Relaxed structures from a DFT study of Hg on Al's site in AlN (P63mc)

They can include metastable forms and reference structures, such as a clean host or a free molecule. Learned potentials proposed many of the starting structures, and made any amorphous part.

A periodic cell (Al149HgN150, charge +1, net moment 2 μB), relaxed in r2SCAN:
300
Lattice="15.5355 0 0 -7.7677 13.4541 0 0 0 14.9367" pbc="T T T"
Al 0.002 1.796 -0.001
Al 3.102 1.797 0
Al 6.199 1.806 0
Al 9.269 1.872 0.013
Al 12.458 1.855 0.011
Al -1.542 4.501 0.003
Al 1.553 4.48 0
Al 4.654 4.481 0
Al 7.751 4.506 0.003
Al -3.107 7.18 -0.001
Al -0.001 7.16 0.003
Al 3.109 7.157 0
Al 6.223 7.151 0.003
Al 1.55 9.795 0.021
Al 4.702 9.782 0.013
Al -4.657 9.865 -0.001
Al -1.557 9.865 0
Al -6.195 12.56 0.003
Al -3.121 12.565 0.003
Al -0.064 12.591 0.021
Al 6.281 12.553 0.011
N -0.005 1.791 1.9
N 3.104 1.794 1.9
N 6.213 1.794 1.901
N 9.314 1.806 1.908
N 12.426 1.8 1.905
N -1.551 4.488 1.902
N 1.552 4.483 1.9
N 4.656 4.483 1.9
N 7.761 4.489 1.904
N 10.873 4.487 1.901
N -3.105 7.178 1.9
N 0.001 7.174 1.901
N 3.106 7.175 1.901
N 6.214 7.168 1.904
N 9.321 7.176 1.9
N -4.658 9.868 1.9
N -1.549 9.869 1.901
N 1.556 9.863 1.908
N 4.667 9.855 1.908
N 7.769 9.865 1.9
N -6.21 12.558 1.902
N -3.108 12.56 1.901
N -0.002 12.561 1.908
N 6.218 12.553 1.905
N 3.108 12.558 2.177
Al 1.553 0.898 2.492
Al 4.656 0.9 2.493
Al 7.762 0.906 2.505
Al 13.982 0.898 2.499
Al 10.868 0.965 2.541
Al 0 3.587 2.492
Al 3.105 3.587 2.492
Al 6.209 3.591 2.493
Al 9.315 3.607 2.498
Al 12.43 3.603 2.496
Al -1.554 6.281 2.494
Al 1.554 6.274 2.493
Al 4.66 6.274 2.493
Al 7.769 6.28 2.495
Al 10.875 6.284 2.49
Al -3.108 8.97 2.491
Al -0.007 8.96 2.498
Al 3.111 8.961 2.505
Al 6.227 8.955 2.498
Al 9.326 8.968 2.49
Al 1.501 11.63 2.54
Al 4.716 11.621 2.541
Al -4.66 11.659 2.494
Al -1.566 11.659 2.498
Al 7.782 11.655 2.496
N 1.552 0.897 4.39
N 4.659 0.897 4.39
N 7.767 0.898 4.4
N 10.873 0.91 4.426
N 13.979 0.896 4.396
N -0.001 3.587 4.39
N 3.105 3.587 4.39
N 6.212 3.588 4.391
N 9.32 3.592 4.395
N 12.428 3.59 4.393
N -1.554 6.28 4.391
N 1.552 6.277 4.39
N 4.66 6.277 4.391
N 7.769 6.28 4.392
N 10.876 6.28 4.389
N -3.106 8.971 4.389
N 0.001 8.969 4.394
N 3.107 8.969 4.4
N 6.216 8.967 4.395
N 9.323 8.97 4.389
N -4.66 11.66 4.391
N -1.554 11.662 4.394
N 1.543 11.655 4.424
N 4.671 11.653 4.426
N 7.769 11.66 4.393
Al 0.003 1.796 4.982
Al 3.105 1.795 4.981
Al 6.207 1.798 4.983
Al 9.31 1.806 4.999
Al 12.438 1.804 4.998
Al -1.551 4.488 4.982
Al 1.553 4.483 4.981
Al 4.658 4.484 4.981
Al 7.763 4.488 4.982
Al 10.875 4.49 4.983
Al -3.107 7.177 4.981
Al -0.001 7.172 4.983
Al 3.106 7.168 4.983
Al 6.215 7.171 4.982
Al 9.322 7.177 4.981
Al -4.66 9.866 4.981
Al -1.556 9.865 4.983
Al 1.552 9.853 5
Al 4.665 9.851 4.999
Al 7.772 9.864 4.983
Al -6.211 12.558 4.982
Al -3.111 12.559 4.983
Al -0.013 12.563 5
Al 3.108 12.558 4.994
Al 6.227 12.561 4.998
N 0 1.794 6.879
N 3.105 1.794 6.879
N 6.21 1.796 6.879
N 9.318 1.797 6.892
N 12.429 1.796 6.892
N -1.553 4.486 6.88
N 1.552 4.484 6.879
N 4.658 4.484 6.879
N 7.765 4.486 6.879
N 10.875 4.487 6.879
N -3.107 7.177 6.879
N 0 7.175 6.88
N 3.106 7.172 6.879
N 6.213 7.173 6.879
N 9.322 7.176 6.879
N -4.66 9.867 6.879
N -1.554 9.866 6.88
N 1.553 9.865 6.893
N 4.662 9.863 6.892
N 7.77 9.866 6.879
N -6.214 12.558 6.88
N -3.108 12.558 6.88
N -0.002 12.558 6.893
N 3.107 12.558 6.892
N 6.216 12.558 6.892
Al 1.554 0.897 7.47
Al 4.657 0.898 7.469
Al 7.76 0.902 7.47
Al 10.874 0.9 7.475
Al 13.986 0.9 7.472
Al 0 3.588 7.47
Al 3.105 3.587 7.469
Al 6.211 3.59 7.469
Al 9.319 3.597 7.469
Al 12.428 3.596 7.471
Al -1.555 6.279 7.469
Al 1.552 6.276 7.469
Al 4.66 6.276 7.469
Al 7.768 6.279 7.468
Al 10.875 6.282 7.47
Al -3.109 8.969 7.47
Al -0.006 8.965 7.47
Al 3.107 8.961 7.47
Al 6.221 8.964 7.469
Al 9.323 8.969 7.47
Al -4.661 11.66 7.469
Al -1.56 11.658 7.47
Al 1.553 11.66 7.477
Al 4.662 11.659 7.475
Al 7.774 11.657 7.471
N 1.552 0.897 9.369
N 4.657 0.898 9.368
N 7.76 0.901 9.364
N 10.873 0.899 9.38
N 13.984 0.899 9.368
N -0.001 3.587 9.369
N 3.105 3.587 9.368
N 6.212 3.589 9.367
N 9.32 3.596 9.364
N 12.427 3.594 9.368
N -1.555 6.28 9.367
N 1.552 6.276 9.368
N 4.66 6.276 9.367
N 7.769 6.28 9.365
N 10.875 6.281 9.369
N -3.107 8.97 9.369
N -0.005 8.967 9.367
N 3.106 8.961 9.364
N 6.22 8.965 9.364
N 9.323 8.969 9.369
N -4.661 11.659 9.367
N -1.559 11.658 9.367
N 1.554 11.661 9.383
N 4.661 11.658 9.38
N 7.772 11.657 9.368
Al 9.308 1.806 9.941
Al 12.435 1.803 9.946
Al 1.553 9.853 9.941
Al 4.664 9.85 9.941
Al -0.012 12.564 9.941
Al 6.225 12.559 9.946
Al 0.002 1.796 9.959
Al 3.104 1.794 9.957
Al 6.206 1.798 9.957
Al -1.552 4.488 9.956
Al 1.552 4.483 9.957
Al 4.658 4.484 9.956
Al 7.763 4.489 9.954
Al 10.873 4.49 9.957
Al -3.108 7.176 9.957
Al -0.001 7.172 9.955
Al 3.107 7.167 9.957
Al 6.215 7.17 9.954
Al 9.321 7.176 9.957
Al -4.661 9.866 9.957
Al -1.556 9.865 9.956
Al 7.77 9.863 9.957
Al -6.211 12.558 9.956
Al -3.111 12.559 9.955
Al 3.111 12.56 9.955
N 9.298 1.811 11.833
N 12.439 1.806 11.844
N 1.556 9.849 11.839
N 4.663 9.838 11.833
N -0.014 12.568 11.839
N 6.23 12.561 11.844
N -0.001 1.794 11.861
N 3.103 1.794 11.858
N 6.206 1.797 11.857
N -1.551 4.489 11.855
N 1.551 4.482 11.858
N 4.656 4.482 11.856
N 7.759 4.489 11.852
N 10.872 4.487 11.859
N -3.106 7.177 11.857
N 0 7.172 11.855
N 3.106 7.168 11.857
N 6.213 7.167 11.852
N 9.321 7.176 11.857
N -4.659 9.867 11.857
N -1.551 9.868 11.858
N 7.768 9.864 11.859
N -6.21 12.558 11.855
N -3.11 12.56 11.855
N 3.114 12.561 11.891
Al 1.553 0.896 12.445
Al 4.655 0.899 12.444
Al 7.759 0.907 12.436
Al 10.862 0.949 12.39
Al 13.982 0.898 12.441
Al -0.001 3.589 12.445
Al 3.104 3.587 12.445
Al 6.209 3.592 12.444
Al 9.311 3.604 12.444
Al 12.431 3.602 12.442
Al -1.554 6.281 12.443
Al 1.552 6.273 12.444
Al 4.661 6.273 12.444
Al 7.767 6.279 12.444
Al 10.874 6.283 12.446
Al -3.107 8.97 12.446
Al -0.003 8.962 12.437
Al 3.111 8.957 12.436
Al 6.222 8.953 12.444
Al 9.325 8.968 12.446
Al 1.527 11.645 12.366
Al 4.699 11.624 12.39
Al -4.66 11.659 12.443
Al -1.562 11.662 12.437
Al 7.78 11.656 12.442
N 1.551 0.896 14.348
N 4.656 0.899 14.347
N 7.762 0.909 14.346
N 10.842 1.188 14.268
N -0.002 3.587 14.348
N 3.103 3.586 14.346
N 6.208 3.592 14.347
N 9.295 3.639 14.344
N 12.441 3.627 14.344
N -1.553 6.286 14.344
N 1.552 6.274 14.347
N 4.661 6.272 14.347
N 7.771 6.281 14.344
N 10.877 6.289 14.346
N 6.245 8.922 14.344
N -3.104 8.972 14.347
N -0.01 8.952 14.343
N 3.114 8.959 14.346
N 9.331 8.967 14.346
N 1.331 11.532 14.263
N 4.896 11.487 14.268
N -4.655 11.658 14.344
N -1.574 11.661 14.343
N 7.808 11.652 14.344
N 13.971 0.891 14.35
Al 10.868 4.501 14.934
Al 9.322 7.177 14.935
Al 7.778 9.853 14.934
Hg 3.2 12.611 14.874

A periodic cell (Al149HgN150, net moment 1 μB), relaxed in r2SCAN:
300
Lattice="15.5355 0 0 -7.7677 13.4541 0 0 0 14.9367" pbc="T T T"
Al 0.004 1.797 -0.001
Al 3.106 1.798 0.001
Al 6.207 1.797 -0.001
Al 9.293 1.845 0.001
Al 12.454 1.845 0.001
Al -1.543 4.499 0.003
Al 1.556 4.483 0.001
Al 4.656 4.483 0.001
Al 7.754 4.499 0.003
Al -3.108 7.176 -0.001
Al -0.008 7.158 0.003
Al 3.106 7.169 -0.001
Al 6.219 7.158 0.003
Al 9.32 7.176 -0.001
Al 1.521 9.818 0.001
Al 4.69 9.818 0.001
Al -4.662 9.867 -0.001
Al -6.197 12.561 0.003
Al -3.127 12.561 0.003
Al -0.059 12.555 0.001
Al 6.27 12.555 0.001
N -0.001 1.794 1.902
N 3.106 1.796 1.902
N 6.212 1.794 1.902
N 9.315 1.803 1.907
N 12.432 1.803 1.907
N -1.549 4.488 1.905
N 1.554 4.484 1.902
N 4.657 4.484 1.902
N 7.761 4.488 1.905
N 10.873 4.486 1.901
N -3.108 7.175 1.901
N -0.001 7.169 1.905
N 3.106 7.175 1.902
N 6.213 7.169 1.905
N 9.319 7.175 1.901
N -4.662 9.868 1.901
N -1.556 9.866 1.901
N 1.547 9.858 1.907
N 4.664 9.858 1.907
N 7.767 9.866 1.901
N -6.21 12.561 1.905
N -3.114 12.561 1.905
N -0.011 12.557 1.907
N 6.223 12.557 1.907
N 3.106 12.557 2.198
Al 1.554 0.899 2.491
Al 4.657 0.899 2.491
Al 7.764 0.898 2.494
Al 13.983 0.898 2.494
Al 10.873 0.96 2.529
Al 0.001 3.589 2.491
Al 3.106 3.588 2.492
Al 6.21 3.589 2.491
Al 9.315 3.6 2.492
Al 12.432 3.6 2.492
Al -1.556 6.279 2.494
Al 1.553 6.276 2.491
Al 4.658 6.276 2.491
Al 7.767 6.279 2.494
Al 10.873 6.281 2.488
Al -3.11 8.969 2.488
Al -0.009 8.96 2.492
Al 3.106 8.967 2.494
Al 6.221 8.96 2.492
Al 9.321 8.969 2.488
Al 1.498 11.629 2.529
Al 4.714 11.629 2.529
Al -4.662 11.66 2.494
Al -1.567 11.659 2.492
Al 7.779 11.659 2.492
N 1.553 0.898 4.391
N 4.658 0.898 4.391
N 7.766 0.897 4.396
N 10.873 0.913 4.422
N 13.981 0.897 4.396
N 0 3.589 4.391
N 3.106 3.588 4.391
N 6.212 3.589 4.391
N 9.318 3.591 4.393
N 12.428 3.591 4.393
N -1.556 6.279 4.392
N 1.552 6.278 4.391
N 4.659 6.278 4.391
N 7.767 6.279 4.392
N 10.873 6.28 4.389
N -3.109 8.969 4.389
N -0.004 8.967 4.393
N 3.106 8.969 4.396
N 6.215 8.967 4.393
N 9.321 8.969 4.389
N -4.662 11.659 4.392
N -1.559 11.66 4.393
N 1.538 11.653 4.422
N 4.673 11.653 4.422
N 7.77 11.66 4.393
Al 0.002 1.796 4.98
Al 3.106 1.795 4.981
Al 6.209 1.796 4.98
Al 9.311 1.803 4.993
Al 12.436 1.803 4.993
Al -1.553 4.487 4.981
Al 1.553 4.484 4.981
Al 4.658 4.484 4.981
Al 7.764 4.487 4.981
Al 10.873 4.488 4.98
Al -3.11 7.176 4.98
Al -0.002 7.173 4.981
Al 3.106 7.172 4.98
Al 6.214 7.173 4.981
Al 9.321 7.176 4.98
Al -4.662 9.865 4.98
Al -1.558 9.865 4.98
Al 1.549 9.854 4.993
Al 4.662 9.854 4.993
Al 7.769 9.865 4.98
Al -6.212 12.558 4.981
Al -3.112 12.558 4.981
Al -0.014 12.561 4.993
Al 3.106 12.557 4.981
Al 6.225 12.561 4.993
N 0.001 1.796 6.878
N 3.106 1.795 6.879
N 6.21 1.796 6.878
N 9.318 1.797 6.888
N 12.429 1.797 6.888
N -1.554 4.486 6.879
N 1.553 4.485 6.879
N 4.659 4.485 6.879
N 7.765 4.486 6.879
N 10.873 4.487 6.878
N -3.109 7.176 6.879
N -0.001 7.174 6.879
N 3.106 7.173 6.878
N 6.213 7.174 6.879
N 9.32 7.176 6.879
N -4.662 9.866 6.879
N -1.557 9.866 6.878
N 1.551 9.864 6.888
N 4.66 9.864 6.888
N 7.768 9.866 6.878
N -6.214 12.558 6.879
N -3.11 12.558 6.879
N -0.005 12.558 6.888
N 3.106 12.557 6.882
N 6.216 12.558 6.888
Al 1.553 0.898 7.469
Al 4.658 0.898 7.469
Al 7.761 0.9 7.469
Al 10.873 0.897 7.472
Al 13.986 0.9 7.469
Al 0 3.589 7.469
Al 3.106 3.588 7.469
Al 6.212 3.589 7.469
Al 9.32 3.594 7.47
Al 12.427 3.594 7.47
Al -1.556 6.279 7.469
Al 1.552 6.278 7.469
Al 4.659 6.278 7.469
Al 7.767 6.279 7.469
Al 10.873 6.28 7.47
Al -3.11 8.969 7.47
Al -0.006 8.967 7.47
Al 3.106 8.964 7.469
Al 6.217 8.967 7.47
Al 9.321 8.969 7.47
Al -4.662 11.66 7.469
Al -1.56 11.658 7.47
Al 1.552 11.661 7.472
Al 4.659 11.661 7.472
Al 7.771 11.658 7.47
N 1.553 0.898 9.367
N 4.658 0.898 9.367
N 7.761 0.9 9.362
N 10.873 0.897 9.374
N 13.986 0.9 9.362
N -0.001 3.589 9.367
N 3.106 3.588 9.368
N 6.212 3.589 9.367
N 9.32 3.594 9.365
N 12.427 3.594 9.365
N -1.556 6.279 9.366
N 1.552 6.278 9.367
N 4.659 6.278 9.367
N 7.767 6.279 9.366
N 10.873 6.28 9.369
N -3.109 8.969 9.369
N -0.006 8.967 9.365
N 3.106 8.964 9.362
N 6.218 8.967 9.365
N 9.321 8.969 9.369
N -4.662 11.659 9.366
N -1.56 11.658 9.365
N 1.553 11.661 9.374
N 4.659 11.661 9.374
N 7.771 11.658 9.365
Al 9.313 1.8 9.947
Al 12.434 1.8 9.947
Al 1.551 9.858 9.947
Al 4.661 9.858 9.947
Al -0.01 12.561 9.947
Al 6.221 12.561 9.947
Al 0.002 1.796 9.959
Al 3.106 1.794 9.958
Al 6.21 1.796 9.959
Al -1.554 4.487 9.957
Al 1.552 4.485 9.958
Al 4.659 4.485 9.958
Al 7.765 4.487 9.957
Al 10.873 4.486 9.96
Al -3.108 7.176 9.959
Al -0.002 7.174 9.957
Al 3.106 7.172 9.959
Al 6.214 7.174 9.957
Al 9.32 7.176 9.959
Al -4.662 9.867 9.959
Al -1.556 9.866 9.96
Al 7.768 9.866 9.96
Al -6.213 12.558 9.957
Al -3.111 12.558 9.957
Al 3.106 12.557 9.968
N 9.303 1.806 11.837
N 12.444 1.806 11.837
N 1.55 9.846 11.837
N 4.661 9.846 11.837
N -0.02 12.566 11.837
N 6.231 12.566 11.837
N 0.003 1.797 11.858
N 3.106 1.796 11.857
N 6.208 1.797 11.858
N -1.55 4.488 11.854
N 1.553 4.484 11.857
N 4.658 4.484 11.857
N 7.762 4.488 11.854
N 10.873 4.485 11.86
N -3.108 7.176 11.858
N -0.002 7.17 11.854
N 3.106 7.17 11.858
N 6.213 7.17 11.854
N 9.32 7.176 11.858
N -4.662 9.867 11.858
N -1.555 9.867 11.86
N 7.766 9.867 11.86
N -6.211 12.56 11.854
N -3.114 12.56 11.854
N 3.106 12.557 11.889
Al 1.554 0.897 12.447
Al 4.657 0.897 12.447
Al 7.763 0.899 12.442
Al 10.873 0.94 12.418
Al 13.984 0.899 12.442
Al 0 3.59 12.447
Al 3.106 3.588 12.446
Al 6.211 3.59 12.447
Al 9.314 3.595 12.449
Al 12.433 3.595 12.449
Al -1.554 6.279 12.447
Al 1.551 6.277 12.447
Al 4.66 6.277 12.447
Al 7.766 6.279 12.447
Al 10.873 6.28 12.45
Al -3.109 8.969 12.45
Al -0.004 8.961 12.449
Al 3.106 8.966 12.442
Al 6.216 8.961 12.449
Al 9.321 8.969 12.45
Al 1.515 11.639 12.418
Al 4.697 11.639 12.418
Al -4.662 11.661 12.447
Al -1.564 11.662 12.449
Al 7.775 11.662 12.449
N 1.557 0.9 14.349
N 4.655 0.9 14.349
N 7.762 0.9 14.348
N 13.985 0.9 14.348
N 10.873 1.188 14.272
N 0.003 3.59 14.349
N 3.106 3.588 14.347
N 6.208 3.59 14.349
N 9.296 3.631 14.348
N 12.451 3.631 14.348
N -1.556 6.279 14.347
N 1.552 6.273 14.349
N 4.659 6.273 14.349
N 7.767 6.279 14.347
N 10.873 6.284 14.348
N -0.027 8.927 14.348
N 6.238 8.927 14.348
N -3.113 8.967 14.348
N 3.106 8.964 14.348
N 9.325 8.967 14.348
N 1.3 11.515 14.272
N 4.911 11.515 14.272
N -4.662 11.659 14.347
N -1.604 11.66 14.348
N 7.816 11.66 14.348
Al 10.873 4.491 14.932
Al -1.56 9.864 14.932
Al 7.771 9.864 14.932
Hg 3.106 12.558 14.884

A periodic cell (Al149HgN150, charge -1), relaxed in r2SCAN:
300
Lattice="15.5355 0 0 -7.7677 13.4541 0 0 0 14.9367" pbc="T T T"
Al -0.003 1.793 -0.001
Al 3.106 1.797 0.002
Al 6.214 1.793 -0.001
Al -1.545 4.496 0.004
Al 1.555 4.483 0.002
Al 4.657 4.483 0.002
Al 7.757 4.496 0.004
Al -3.108 7.175 -0.001
Al -0.006 7.162 0.004
Al 3.106 7.177 -0.001
Al 6.217 7.162 0.004
Al 9.319 7.175 0
Al -4.662 9.868 0
Al -6.202 12.56 0.004
Al -3.122 12.56 0.004
Hg 3.106 12.557 0.063
N -0.002 1.793 1.903
N 3.106 1.796 1.903
N 6.214 1.793 1.903
N 9.32 1.8 1.908
N 12.426 1.8 1.908
N -1.55 4.488 1.906
N 1.554 4.484 1.903
N 4.658 4.484 1.903
N 7.761 4.488 1.906
N 10.873 4.486 1.901
N -3.108 7.175 1.902
N -0.001 7.17 1.906
N 3.106 7.177 1.903
N 6.213 7.17 1.906
N 9.319 7.175 1.902
N -4.662 9.867 1.902
N -1.556 9.866 1.901
N 1.547 9.864 1.908
N 4.664 9.864 1.908
N 7.768 9.866 1.901
N -6.211 12.56 1.906
N -3.114 12.56 1.906
N -0.006 12.554 1.908
N 6.217 12.554 1.908
N 3.106 12.557 2.284
Al 1.551 0.898 2.49
Al 4.66 0.898 2.49
Al 7.773 0.893 2.491
Al 13.974 0.893 2.491
Al -0.001 3.587 2.49
Al 3.106 3.588 2.491
Al 6.212 3.587 2.49
Al 9.318 3.591 2.49
Al 12.429 3.591 2.49
Al -1.555 6.279 2.493
Al 1.554 6.279 2.49
Al 4.658 6.279 2.49
Al 7.766 6.279 2.493
Al 10.873 6.278 2.488
Al -3.108 8.97 2.488
Al -0.003 8.966 2.49
Al 3.106 8.977 2.491
Al 6.214 8.966 2.49
Al 9.32 8.97 2.488
Al 4.682 11.647 2.55
Al -4.662 11.66 2.493
Al -1.558 11.661 2.49
Al 7.77 11.661 2.49
Al 10.873 0.923 2.55
Al 1.53 11.647 2.55
N 1.554 0.898 4.391
N 4.658 0.898 4.391
N 7.766 0.898 4.397
N 10.873 0.942 4.448
N 13.981 0.898 4.397
N 0 3.589 4.391
N 3.106 3.588 4.392
N 6.211 3.589 4.391
N 9.316 3.597 4.393
N 12.431 3.597 4.393
N -1.556 6.28 4.392
N 1.552 6.277 4.391
N 4.659 6.277 4.391
N 7.768 6.28 4.392
N 10.873 6.281 4.389
N -3.11 8.969 4.389
N -0.007 8.962 4.393
N 3.106 8.969 4.397
N 6.218 8.962 4.393
N 9.322 8.969 4.389
N 1.514 11.638 4.448
N 4.698 11.638 4.448
N -4.662 11.659 4.392
N -1.565 11.659 4.393
N 7.776 11.659 4.393
Al 3.106 12.557 4.926
Al 0 1.795 4.978
Al 3.106 1.795 4.98
Al 6.212 1.795 4.978
Al 9.313 1.807 4.997
Al 12.434 1.807 4.997
Al -1.553 4.488 4.979
Al 1.553 4.485 4.98
Al 4.659 4.485 4.98
Al 7.764 4.488 4.979
Al 10.873 4.487 4.978
Al -3.109 7.176 4.979
Al -0.003 7.173 4.979
Al 3.106 7.174 4.978
Al 6.214 7.173 4.979
Al 9.321 7.176 4.979
Al -4.662 9.866 4.979
Al -1.557 9.866 4.978
Al 1.545 9.854 4.997
Al 4.666 9.854 4.997
Al 7.768 9.866 4.978
Al -6.212 12.558 4.979
Al -3.112 12.558 4.979
Al -0.016 12.557 4.997
Al 6.227 12.557 4.997
N 0.005 1.797 6.876
N 3.106 1.795 6.879
N 6.207 1.797 6.876
N 9.311 1.802 6.891
N 12.436 1.802 6.891
N -1.552 4.487 6.879
N 1.553 4.484 6.879
N 4.658 4.484 6.879
N 7.764 4.487 6.879
N 10.873 4.488 6.877
N -3.109 7.176 6.88
N -0.002 7.172 6.879
N 3.106 7.169 6.876
N 6.213 7.172 6.879
N 9.32 7.176 6.88
N -4.662 9.866 6.88
N -1.558 9.865 6.877
N 1.55 9.855 6.891
N 4.662 9.855 6.891
N 7.769 9.865 6.877
N -6.212 12.559 6.879
N -3.112 12.559 6.879
N -0.013 12.561 6.891
N 3.106 12.557 6.858
N 6.224 12.561 6.891
Al 1.553 0.898 7.469
Al 4.658 0.898 7.469
Al 7.76 0.901 7.468
Al 10.873 0.893 7.452
Al 13.987 0.901 7.468
Al 0 3.589 7.469
Al 3.106 3.588 7.47
Al 6.212 3.589 7.469
Al 9.319 3.594 7.47
Al 12.428 3.594 7.47
Al -1.555 6.279 7.47
Al 1.552 6.278 7.469
Al 4.659 6.278 7.469
Al 7.766 6.279 7.47
Al 10.873 6.279 7.471
Al -3.109 8.969 7.471
Al -0.006 8.966 7.47
Al 3.106 8.962 7.468
Al 6.217 8.966 7.47
Al 9.32 8.969 7.471
Al -4.662 11.66 7.47
Al -1.56 11.658 7.47
Al 1.556 11.662 7.452
Al 4.656 11.662 7.452
Al 7.772 11.658 7.47
N 1.554 0.897 9.368
N 4.658 0.897 9.368
N 7.758 0.902 9.357
N 10.873 0.899 9.354
N 13.989 0.902 9.357
N 0 3.589 9.368
N 3.106 3.588 9.369
N 6.212 3.589 9.368
N 9.32 3.597 9.363
N 12.427 3.597 9.363
N -1.556 6.279 9.368
N 1.552 6.277 9.368
N 4.66 6.277 9.368
N 7.767 6.279 9.368
N 10.873 6.28 9.37
N -3.11 8.969 9.37
N -0.009 8.965 9.363
N 3.106 8.96 9.357
N 6.22 8.965 9.363
N 9.321 8.969 9.37
N -4.662 11.659 9.368
N -1.563 11.656 9.363
N 1.551 11.66 9.354
N 4.661 11.66 9.354
N 7.774 11.656 9.363
Al 9.315 1.797 9.94
Al 12.432 1.797 9.94
Al 1.552 9.861 9.94
Al 4.659 9.861 9.94
Al -0.006 12.56 9.94
Al 6.217 12.56 9.94
Al 0 1.794 9.96
Al 3.106 1.794 9.96
Al 6.212 1.795 9.96
Al -1.555 4.485 9.96
Al 1.552 4.485 9.96
Al 4.66 4.485 9.96
Al 7.766 4.486 9.96
Al 10.873 4.485 9.962
Al -3.108 7.176 9.961
Al -0.002 7.175 9.96
Al 3.106 7.175 9.96
Al 6.213 7.175 9.96
Al 9.32 7.176 9.961
Al -4.662 9.867 9.961
Al -1.555 9.867 9.962
Al 7.766 9.867 9.962
Al -6.215 12.557 9.96
Al -3.109 12.557 9.96
Al 3.106 12.557 9.951
N 9.302 1.804 11.824
N 12.445 1.804 11.824
N 1.552 9.846 11.824
N 4.659 9.846 11.824
N -0.019 12.568 11.824
N 3.106 12.557 11.848
N 6.231 12.568 11.824
N 0.004 1.797 11.858
N 3.106 1.795 11.859
N 6.208 1.797 11.858
N -1.551 4.488 11.856
N 1.553 4.484 11.858
N 4.658 4.484 11.858
N 7.763 4.488 11.856
N 10.873 4.484 11.861
N -3.108 7.176 11.86
N -0.002 7.171 11.856
N 3.106 7.17 11.858
N 6.213 7.171 11.856
N 9.32 7.176 11.86
N -4.662 9.867 11.86
N -1.554 9.867 11.861
N 7.766 9.867 11.861
N -6.211 12.559 11.856
N -3.113 12.559 11.856
Al 1.552 0.897 12.449
Al 4.659 0.897 12.449
Al 7.769 0.895 12.439
Al 10.873 0.924 12.417
Al 13.977 0.895 12.439
Al -0.002 3.588 12.449
Al 3.106 3.588 12.448
Al 6.213 3.588 12.449
Al -1.554 6.278 12.45
Al 1.552 6.279 12.449
Al 4.66 6.279 12.449
Al 7.765 6.278 12.45
Al 3.106 8.973 12.439
Al 1.529 11.647 12.417
Al 4.683 11.647 12.417
Al -4.662 11.662 12.45
Al 9.316 3.585 12.451
Al 12.431 3.585 12.451
Al 10.873 6.277 12.452
Al -3.107 8.97 12.452
Al 0.003 8.968 12.451
Al 6.208 8.968 12.451
Al 9.319 8.97 12.452
Al -1.554 11.665 12.451
Al 7.766 11.665 12.451
N 10.873 1.181 14.242
N 1.306 11.519 14.241
N 4.905 11.519 14.242
N 7.763 0.899 14.344
N 13.984 0.899 14.344
N 3.106 3.588 14.348
N 9.295 3.627 14.349
N 12.452 3.627 14.349
N -1.555 6.279 14.349
N 7.766 6.279 14.349
N 10.873 6.283 14.35
N -0.023 8.929 14.349
N 6.235 8.929 14.349
N -3.112 8.967 14.35
N 3.106 8.965 14.344
N 9.324 8.967 14.35
N -4.662 11.66 14.349
N -1.601 11.662 14.349
N 7.813 11.662 14.349
N 1.556 0.901 14.35
N 4.655 0.901 14.35
N 0.004 3.59 14.35
N 6.207 3.59 14.35
N 1.553 6.273 14.35
N 4.658 6.273 14.35
Al 9.312 1.828 14.934
Al 12.435 1.828 14.934
Al 10.873 4.484 14.931
Al 1.527 9.842 14.934
Al 4.684 9.842 14.934
Al -1.554 9.867 14.931
Al 7.766 9.867 14.931
Al -0.035 12.548 14.934
Al 6.246 12.548 14.934
